Relaxed structures: P42/nmc HfO2(001) on Pm-3m SrZrO3(100)

5 cells of HfO2(001) on 4 of SrZrO3(100), with [2-10] along [010]; the film is strained by +3.9% and +3.9% in the plane and −1.4% along its normal. The learned potential PET-MAD placed the film on the substrate, for up to three pairs of terminations. DFT then relaxed up to 6 Å on each side of the interface, with the rest of the substrate held and the rest of the film rigid, and the same atoms of each slab alone.

The interface (35 Hf, 130 O, 20 Sr and 20 Zr atoms), relaxed in r2SCAN+rVV10:
205
Lattice="8.2797 0 0 0 8.2797 0 0 0 51.2" pbc="T T F"
O 2.052 2.053 6.601
O 6.191 2.053 6.601
O 2.052 6.193 6.601
O 6.191 6.193 6.601
Sr 0.012 0.011 6.912
Sr 4.152 0.011 6.912
Sr 0.012 4.151 6.912
Sr 4.152 4.151 6.912
Zr 2.069 2.069 8.627
Zr 6.209 2.069 8.627
Zr 2.069 6.209 8.627
Zr 6.209 6.209 8.627
O 4.137 2.063 8.683
O 8.277 2.063 8.683
O 2.067 4.137 8.683
O 6.207 4.137 8.683
O 4.137 6.203 8.683
O 8.277 6.203 8.683
O 2.067 8.277 8.683
O 6.207 8.277 8.683
O 2.069 2.069 10.758
O 6.209 2.069 10.758
Sr 0 4.137 10.819
Sr 4.14 4.137 10.819
O 2.069 6.209 10.758
O 6.209 6.209 10.758
Sr 0 8.277 10.819
Sr 4.14 8.277 10.819
O 2.07 0 12.814
O 6.21 0 12.814
O 0 2.07 12.814
Zr 2.07 2.07 12.814
O 4.14 2.07 12.814
Zr 6.21 2.07 12.814
O 2.07 4.14 12.814
O 6.21 4.14 12.814
O 0 6.21 12.814
Zr 2.07 6.21 12.814
O 4.14 6.21 12.814
Zr 6.21 6.21 12.814
Sr 0 0 14.884
Sr 4.14 0 14.884
O 2.07 2.07 14.884
O 6.21 2.07 14.884
Sr 0 4.14 14.884
Sr 4.14 4.14 14.884
O 2.07 6.21 14.884
O 6.21 6.21 14.884
O 2.07 0 16.954
O 6.21 0 16.954
O 0 2.07 16.954
Zr 2.07 2.07 16.954
O 4.14 2.07 16.954
Zr 6.21 2.07 16.954
O 2.07 4.14 16.954
O 6.21 4.14 16.954
O 0 6.21 16.954
Zr 2.07 6.21 16.954
O 4.14 6.21 16.954
Zr 6.21 6.21 16.954
Sr 0 0 19.024
Sr 4.14 0 19.024
O 2.07 2.07 19.024
O 6.21 2.07 19.024
Sr 0 4.14 19.024
Sr 4.14 4.14 19.024
O 2.07 6.21 19.024
O 6.21 6.21 19.024
O 4.171 1.683 20.915
O 8.255 5.757 20.859
O 1.654 0.002 21.016
O 6.635 0.01 20.973
Zr 6.206 2.046 21.09
Zr 2.092 2.057 21.055
O 2.454 4.145 21.108
Zr 2.02 6.215 21.095
Zr 6.231 6.233 21.074
O 4.131 6.615 21.15
O 0.018 2.417 21.226
O 5.858 4.144 21.172
Sr 0.013 0.128 23.071
Sr 4.199 0.088 23.102
O 2.535 1.91 23.067
Sr 4.145 3.862 23.074
Sr 8.242 4.202 23.055
O 1.374 6.313 23.119
O 5.975 1.838 23.215
O 6.628 6.532 23.165
O 4.015 6.08 24.174
O 2.029 4.128 24.599
O 6.243 4.161 24.582
O 0.031 2.132 24.718
Zr 2.053 2.111 25.049
Zr 5.856 6.099 24.959
Zr 2.193 6.194 24.973
O 2.061 8.266 24.973
Zr 6.353 2.145 25.302
O 5.876 0.008 25.41
O 4.216 2.368 25.66
O 7.049 6.138 26.602
O 1.52 5.755 26.866
O 4.343 6.673 26.899
O 2.146 2.29 27.11
O 7.473 0.943 27.152
O 6.067 3.469 27.197
Hf 6.002 7.809 27.521
Hf 4.094 2.756 27.707
Hf 7.362 4.749 28.079
Hf 0.769 1.38 28.24
Hf 2.829 6.3 28.213
O 4.91 1.078 28.485
O 3.536 4.454 28.726
O 1.793 8.002 28.824
O 0.203 3.225 28.921
O 6.892 6.58 29.041
O 2.842 2.193 29.639
O 6.257 4.209 29.748
O 1.389 5.639 29.743
O 4.321 7.113 29.655
O 7.984 0.859 29.928
Hf 3.941 0.668 30.472
Hf 2.373 3.961 30.535
Hf 0.656 7.343 30.587
Hf 7.268 2.601 30.696
Hf 5.614 5.891 30.692
O 5.466 1.73 31.358
O 2.193 0.12 31.495
O 0.582 3.534 31.549
O 3.858 5.035 31.481
O 7.153 6.865 31.61
O 2.913 2.863 32.309
O 6.24 4.521 32.311
O 1.215 6.26 32.335
O 4.587 7.773 32.259
O 7.774 1.421 32.388
Hf 6.068 0.695 33.262
Hf 1.1 2.351 33.262
Hf 4.412 4.007 33.262
Hf 7.724 5.663 33.262
Hf 2.756 7.319 33.262
O 1.931 0.696 34.259
O 5.243 2.352 34.259
O 0.276 4.008 34.259
O 3.587 5.664 34.259
O 6.899 7.32 34.259
O 7.728 1.523 34.804
O 2.76 3.179 34.804
O 6.072 4.835 34.804
O 1.105 6.491 34.804
O 4.416 8.147 34.804
Hf 3.584 1.522 35.801
Hf 6.896 3.178 35.801
Hf 1.929 4.834 35.801
Hf 5.24 6.49 35.801
Hf 0.273 8.146 35.801
O 1.931 0.692 36.8
O 5.242 2.348 36.8
O 0.275 4.004 36.8
O 3.586 5.66 36.8
O 6.898 7.316 36.8
O 7.725 1.521 37.343
O 2.758 3.177 37.343
O 6.069 4.833 37.343
O 1.102 6.489 37.343
O 4.413 8.145 37.343
Hf 6.068 0.695 38.341
Hf 1.1 2.351 38.341
Hf 4.412 4.007 38.341
Hf 7.724 5.663 38.341
Hf 2.756 7.319 38.341
O 1.627 0.543 39.266
O 4.938 2.199 39.266
O 8.25 3.855 39.266
O 3.283 5.511 39.266
O 6.594 7.167 39.266
O 7.093 1.193 40.175
O 2.125 2.849 40.175
O 5.437 4.505 40.175
O 0.469 6.161 40.175
O 3.781 7.817 40.175
Hf 2.705 1.101 41.045
Hf 6.017 2.757 41.045
Hf 1.05 4.412 41.045
Hf 4.361 6.069 41.045
Hf 7.673 7.724 41.045
O 1.201 0.044 41.877
O 4.513 1.7 41.877
O 7.824 3.356 41.877
O 2.857 5.011 41.877
O 6.168 6.668 41.877
O 7.225 0.396 42.97
O 2.257 2.052 42.97
O 5.569 3.708 42.97
O 0.601 5.364 42.97
O 3.913 7.02 42.97
Hf 0.724 0.975 43.763
Hf 4.035 2.631 43.763
Hf 7.347 4.287 43.763
Hf 2.38 5.943 43.763
Hf 5.691 7.599 43.763
O 4.838 1.024 44.589
O 8.15 2.68 44.589
O 3.182 4.336 44.589
O 6.494 5.992 44.589
O 1.526 7.648 44.589

The strained slab of P42/nmc HfO2(001) alone (35 Hf and 70 O atoms), relaxed in r2SCAN+rVV10:
105
Lattice="8.2797 0 0 0 8.2797 0 0 0 30.72" pbc="T T F"
O 7.265 0.196 6.591
O 2.298 1.852 6.591
O 5.609 3.508 6.591
O 0.641 5.164 6.59
O 3.953 6.82 6.591
Hf 0.583 0.995 7.413
Hf 3.895 2.651 7.413
Hf 7.207 4.306 7.412
Hf 2.239 5.962 7.412
Hf 5.551 7.618 7.413
O 4.976 1.122 8.204
O 0.008 2.778 8.204
O 3.32 4.434 8.204
O 6.632 6.09 8.204
O 1.664 7.746 8.204
O 7.945 0.546 9.299
O 2.977 2.202 9.298
O 6.289 3.857 9.298
O 1.321 5.513 9.298
O 4.633 7.17 9.299
Hf 4.061 0.64 10.126
Hf 7.373 2.296 10.126
Hf 2.405 3.952 10.126
Hf 5.717 5.607 10.126
Hf 0.749 7.263 10.126
O 2.263 0.036 10.994
O 5.575 1.692 10.994
O 0.607 3.348 10.994
O 3.919 5.004 10.994
O 7.231 6.66 10.994
O 7.902 1.2 11.9
O 2.934 2.856 11.9
O 6.246 4.512 11.9
O 1.278 6.168 11.899
O 4.59 7.824 11.9
Hf 6.09 0.679 12.82
Hf 1.122 2.335 12.82
Hf 4.434 3.991 12.82
Hf 7.746 5.647 12.82
Hf 2.778 7.303 12.82
O 1.954 0.68 13.818
O 5.265 2.336 13.818
O 0.298 3.992 13.818
O 3.61 5.647 13.818
O 6.921 7.303 13.818
O 7.75 1.507 14.363
O 2.783 3.163 14.363
O 6.094 4.819 14.363
O 1.127 6.475 14.363
O 4.439 8.131 14.363
Hf 3.607 1.506 15.36
Hf 6.918 3.162 15.36
Hf 1.951 4.818 15.36
Hf 5.263 6.474 15.36
Hf 0.295 8.13 15.36
O 1.953 0.676 16.358
O 5.265 2.332 16.358
O 0.297 3.988 16.358
O 3.609 5.644 16.358
O 6.92 7.3 16.358
O 7.747 1.505 16.902
O 2.78 3.161 16.902
O 6.091 4.817 16.902
O 1.124 6.473 16.902
O 4.436 8.129 16.902
Hf 6.09 0.679 17.9
Hf 1.122 2.335 17.9
Hf 4.434 3.991 17.9
Hf 7.746 5.647 17.9
Hf 2.778 7.303 17.9
O 1.649 0.527 18.825
O 4.961 2.183 18.825
O 8.273 3.839 18.825
O 3.305 5.495 18.825
O 6.617 7.151 18.825
O 7.115 1.177 19.734
O 2.147 2.833 19.734
O 5.459 4.489 19.734
O 0.492 6.145 19.734
O 3.804 7.801 19.734
Hf 2.728 1.084 20.604
Hf 6.039 2.74 20.604
Hf 1.072 4.396 20.604
Hf 4.383 6.052 20.604
Hf 7.695 7.708 20.604
O 1.223 0.027 21.436
O 4.535 1.683 21.436
O 7.847 3.339 21.436
O 2.879 4.995 21.436
O 6.191 6.651 21.436
O 7.247 0.38 22.529
O 2.28 2.036 22.529
O 5.591 3.692 22.529
O 0.624 5.348 22.529
O 3.935 7.004 22.529
Hf 0.746 0.959 23.322
Hf 4.058 2.615 23.322
Hf 7.369 4.271 23.322
Hf 2.402 5.927 23.322
Hf 5.713 7.583 23.322
O 4.86 1.008 24.148
O 8.172 2.664 24.148
O 3.204 4.32 24.148
O 6.516 5.976 24.148
O 1.548 7.631 24.148

The interface (35 Hf, 130 O, 20 Sr and 20 Zr atoms), relaxed in r2SCAN+rVV10:
205
Lattice="8.2797 0 0 0 8.2797 0 0 0 51.2" pbc="T T F"
O 0.002 2.064 6.578
Zr 2.068 2.065 6.564
O 4.141 2.064 6.578
Zr 6.207 2.065 6.564
O 2.075 4.136 6.577
O 6.215 4.136 6.577
O 0.002 6.204 6.578
Zr 2.068 6.205 6.564
O 4.141 6.204 6.578
Zr 6.207 6.205 6.564
O 2.075 8.276 6.577
O 6.215 8.276 6.577
Sr 4.132 4.134 8.398
Sr 8.272 4.134 8.398
Sr 4.132 8.274 8.398
Sr 8.272 8.274 8.398
O 2.075 2.068 8.518
O 6.215 2.068 8.518
O 2.075 6.208 8.518
O 6.215 6.208 8.518
O 0.004 2.07 10.604
Zr 2.071 2.069 10.609
O 4.144 2.07 10.604
Zr 6.21 2.069 10.609
O 2.084 4.139 10.606
O 6.224 4.139 10.606
O 0.004 6.21 10.604
Zr 2.071 6.209 10.609
O 4.144 6.21 10.604
Zr 6.21 6.209 10.609
O 2.084 8.279 10.606
O 6.224 8.279 10.606
Sr 0 0 12.655
Sr 4.14 0 12.655
O 2.07 2.07 12.655
O 6.21 2.07 12.655
Sr 0 4.14 12.655
Sr 4.14 4.14 12.655
O 2.07 6.21 12.655
O 6.21 6.21 12.655
O 2.07 0 14.725
O 6.21 0 14.725
O 0 2.07 14.725
Zr 2.07 2.07 14.725
O 4.14 2.07 14.725
Zr 6.21 2.07 14.725
O 2.07 4.14 14.725
O 6.21 4.14 14.725
O 0 6.21 14.725
Zr 2.07 6.21 14.725
O 4.14 6.21 14.725
Zr 6.21 6.21 14.725
Sr 0 0 16.795
Sr 4.14 0 16.795
O 2.07 2.07 16.795
O 6.21 2.07 16.795
Sr 0 4.14 16.795
Sr 4.14 4.14 16.795
O 2.07 6.21 16.795
O 6.21 6.21 16.795
O 2.07 0 18.865
O 6.21 0 18.865
O 0 2.07 18.865
Zr 2.07 2.07 18.865
O 4.14 2.07 18.865
Zr 6.21 2.07 18.865
O 2.07 4.14 18.865
O 6.21 4.14 18.865
O 0 6.21 18.865
Zr 2.07 6.21 18.865
O 4.14 6.21 18.865
Zr 6.21 6.21 18.865
Sr 8.216 0.016 20.882
Sr 4.179 0.141 20.892
O 6.074 1.976 20.899
Sr 8.214 4.179 20.873
O 6.515 6.302 20.891
O 2.113 2.094 20.999
Sr 4.121 3.929 20.972
O 1.897 6.116 20.971
O 0.014 2.534 22.828
O 5.901 4.157 22.76
O 4.154 6.623 22.757
Zr 2.134 6.186 22.902
O 6.642 0.014 23.003
O 4.082 1.744 22.964
Zr 6.266 2.059 23.006
Zr 6.266 6.205 22.962
Zr 2.018 2.06 23.144
O 1.735 8.246 23.14
O 2.528 4.175 23.235
O 0.103 5.85 23.244
Sr 4.518 0.001 24.793
O 6.045 2.256 24.937
O 6.017 6.153 24.9
Sr 7.905 4.029 25.001
Sr 4.416 4.205 24.955
Sr 0.163 7.797 25.129
O 1.607 2.053 25.297
O 2.875 6.926 26.009
O 0.331 5.772 26.552
O 3.467 3.078 26.974
O 8.189 0.94 27.119
O 6.349 4.225 27.149
O 5.14 8.063 27.107
Hf 1.7 2.067 27.352
Hf 3.508 7.205 27.805
Hf 6.672 0.4 28.215
Hf 7.9 5.136 28.16
Hf 4.819 3.65 28.276
O 2.524 0.578 28.488
O 0.813 3.482 28.545
O 4.084 5.483 28.793
O 5.697 1.975 29.012
O 7.122 6.867 29.023
O 1.23 5.983 29.59
O 3.269 2.939 29.73
O 6.327 4.412 29.808
O 4.66 7.827 29.754
O 7.902 0.989 29.857
Hf 2.073 4.313 30.525
Hf 3.689 1.07 30.561
Hf 5.348 6.045 30.581
Hf 0.352 7.511 30.602
Hf 6.994 2.599 30.654
O 1.922 0.384 31.375
O 0.296 3.724 31.406
O 3.548 5.45 31.459
O 5.212 2.148 31.557
O 6.856 7.135 31.569
O 4.186 0.01 32.374
O 7.534 1.637 32.417
O 2.561 3.275 32.354
O 5.853 4.974 32.375
O 0.915 6.542 32.366
Hf 5.708 1.119 33.301
Hf 0.74 2.774 33.301
Hf 4.052 4.43 33.301
Hf 7.364 6.086 33.301
Hf 2.396 7.742 33.301
O 1.571 1.119 34.298
O 4.883 2.775 34.298
O 8.195 4.431 34.298
O 3.227 6.087 34.298
O 6.539 7.743 34.298
O 4.056 0.291 34.843
O 7.368 1.947 34.843
O 2.4 3.603 34.843
O 5.712 5.259 34.843
O 0.744 6.915 34.843
Hf 8.192 0.29 35.84
Hf 3.224 1.946 35.84
Hf 6.536 3.602 35.84
Hf 1.568 5.258 35.84
Hf 4.88 6.913 35.84
O 1.57 1.116 36.839
O 4.882 2.772 36.839
O 8.194 4.428 36.839
O 3.226 6.083 36.839
O 6.538 7.739 36.839
O 4.053 0.288 37.383
O 7.365 1.944 37.383
O 2.397 3.6 37.383
O 5.709 5.256 37.383
O 0.741 6.912 37.383
Hf 5.708 1.119 38.381
Hf 0.74 2.774 38.381
Hf 4.052 4.43 38.381
Hf 7.364 6.086 38.381
Hf 2.396 7.742 38.381
O 1.266 0.967 39.305
O 4.578 2.623 39.305
O 7.89 4.279 39.305
O 2.922 5.934 39.305
O 6.234 7.59 39.305
O 6.733 1.617 40.215
O 1.765 3.272 40.215
O 5.077 4.928 40.215
O 0.109 6.584 40.215
O 3.421 8.24 40.215
Hf 2.345 1.524 41.084
Hf 5.657 3.18 41.084
Hf 0.689 4.836 41.084
Hf 4.001 6.492 41.084
Hf 7.313 8.148 41.084
O 0.84 0.467 41.916
O 4.152 2.123 41.916
O 7.464 3.779 41.916
O 2.496 5.435 41.916
O 5.808 7.091 41.916
O 6.865 0.819 43.01
O 1.897 2.475 43.01
O 5.209 4.131 43.01
O 0.241 5.787 43.01
O 3.553 7.443 43.01
Hf 0.363 1.399 43.802
Hf 3.675 3.055 43.802
Hf 6.987 4.711 43.802
Hf 2.019 6.367 43.802
Hf 5.331 8.023 43.802
O 4.478 1.447 44.628
O 7.79 3.103 44.628
O 2.822 4.759 44.628
O 6.134 6.415 44.628
O 1.166 8.071 44.628
